Relaxed structures: Ba3Al on amorphous HfSiO4

The learned potential PET-MAD made the oxide and the electrode by melting and quenching. DFT then relaxed the atoms toward forces of 0.1 eV/Å.

A periodic stack of oxide and electrode (Al6Ba18Hf19O76Si19), relaxed in r2SCAN:
138
Lattice="10.5 0 0 0 10.5 0 0 0 25.8465" pbc="T T T"
O 3.711 9.774 0.11
O 1.672 3.333 0.218
Si 8.702 8.635 0.264
O 1.367 0.415 0.502
O 5.61 7.733 0.535
O 8.159 10.176 0.453
Hf 7.385 3.99 0.711
O 4.109 1.661 0.871
Hf 10.445 4.518 0.953
O 2.554 7.748 1.266
O 7.008 1.984 1.422
Si 7.393 0.401 1.649
Hf 1.964 1.907 1.569
O 8.459 7.918 1.691
Hf 4.548 8.733 1.754
O 8.607 5.043 1.967
O 0.4 6.253 2.127
O 5.909 10.339 2.112
O 0.306 2.984 2.326
O 5.786 4.095 2.477
Si 1.561 7.314 2.49
Hf 5.156 2.178 2.618
O 0.791 8.72 2.901
O 8.426 0.376 2.954
O 3.213 2.654 3.048
Hf 8.986 6.736 3.144
O 1.237 0.771 3.288
O 4.803 7.405 3.296
O 3.29 9.582 3.251
Si 1.728 9.802 3.723
O 2.271 6.823 3.858
Hf 5.538 5.519 4.004
Hf 10.232 2.08 4.058
O 7.307 6.446 4.12
O 8.797 8.51 4.433
Si 8.551 10.108 4.398
O 5.097 1.742 4.529
O 8.485 2.89 4.52
O 3.685 4.811 4.738
O 10.119 5.858 4.816
Hf 3.718 8.139 4.987
O 9.768 0.373 5.135
Hf 3.129 2.93 5.165
O 7.159 10.154 5.234
O 1.08 2.819 5.251
O 1.898 9.386 5.269
O 6.342 4.264 5.413
Hf 1.771 5.707 5.628
O 5.318 6.874 5.745
Si 7.635 3.382 5.802
Hf 6.926 8.104 5.756
O 4.918 9.406 5.95
Hf 5.651 0.827 6.333
Si 9.425 5.776 6.328
O 2.762 7.112 6.52
O 8.7 4.338 6.652
O 8.473 7.024 6.66
O 4.05 2.225 6.809
O 7.147 2.177 6.775
Ba 0.09 8.962 7.111
O 0.332 5.755 7.176
Ba 4.838 4.791 7.583
Ba 0.518 3.085 7.951
Al 3.86 1.454 8.627
Ba 4.2 8.701 8.561
Ba 7.188 1.32 9.898
Al 4.354 3.2 10.774
Ba 1.625 5.911 10.966
Ba 1.572 0.799 11.232
Ba 6.515 6.213 11.49
Al 2.997 3.519 13.047
Ba 4.635 0.136 13.274
Ba 9.468 3.529 13.317
Al 5.626 3.488 13.421
Ba 9.226 9.335 13.959
Ba 2.849 6.813 14.539
Al 7.049 1.959 15.191
Al 1.834 10.103 15.536
Ba 3.49 2.759 16.337
Ba 7.196 5.383 16.483
Ba 5.048 9.449 17.294
Ba 9.664 1.639 17.502
Ba 0.941 8.022 18.326
O 0.329 4.426 18.648
O 9.011 6.517 18.831
O 8.294 3.866 18.98
O 7.435 9.347 19.044
O 2.883 3.373 19.141
Si 9.421 5.026 19.311
O 5.398 0.477 19.431
O 5.803 3.175 19.625
O 7.841 1.42 19.691
Si 1.548 4.081 19.728
Ba 4.659 5.453 19.762
Si 6.893 0.096 19.951
Si 7.344 2.964 20.035
Hf 7.529 7.621 20.07
Hf 4.131 1.834 20.323
O 1.933 5.586 20.342
O 0.86 3.096 20.808
O 9.677 5.038 20.878
O 1.786 8.173 20.936
O 5.802 7.35 21.158
O 6.88 10.089 21.483
O 7.79 3.275 21.556
Si 1.888 6.689 21.592
O 8.761 7.33 21.605
O 5.442 1.959 21.928
O 3.167 3.046 21.871
Hf 2.413 9.898 21.976
Si 1.589 2.598 22.177
Si 9.51 6.02 22.154
O 3.419 6.553 22.205
O 1.346 1.03 22.304
O 5.8 4.737 22.326
Si 4.815 7.435 22.447
O 0.597 6.34 22.532
O 4.294 8.984 22.504
Hf 5.445 0.174 22.779
Si 7.263 4.158 22.841
O 8.496 5.204 23.161
Hf 4.665 3.347 23.352
O 1.115 3.463 23.455
O 5.544 7.111 23.827
O 1.943 9.173 23.753
O 3.888 1.5 24.123
O 6.675 3.302 24.134
O 3.378 4.461 24.383
Si 1.814 4.259 24.696
O 5.829 0.19 24.794
O 7.81 7.884 24.971
Si 6.428 7.055 25.181
O 0.884 5.454 25.25
Si 4.411 0.66 25.425
O 6.675 5.535 25.623
Hf 1.635 9.127 25.64
O 10.25 8.588 25.716
O 9.092 3.586 25.772
